Relaxed crystal structures

LiHfON (P4/mmm), relaxed in r2SCAN:
{"group": "P4/mmm", "cell": {"a": 3.128, "c": 4.183}, "sites": [["Li", "1a", 0, 0, 0], ["Hf", "1d", 0.5, 0.5, 0.5], ["O", "1c", 0.5, 0.5, 0], ["N", "1b", 0, 0, 0.5]]}

LiHfON (I41md), relaxed in r2SCAN:
{"group": "I4_1md", "cell": {"a": 4.221, "c": 9.849}, "sites": [["Hf", "4a", 0, 0, 0], ["Li", "4a", 0, 0, 0.4682], ["N", "4a", 0, 0, 0.2103], ["O", "4a", 0, 0, 0.7643]]}
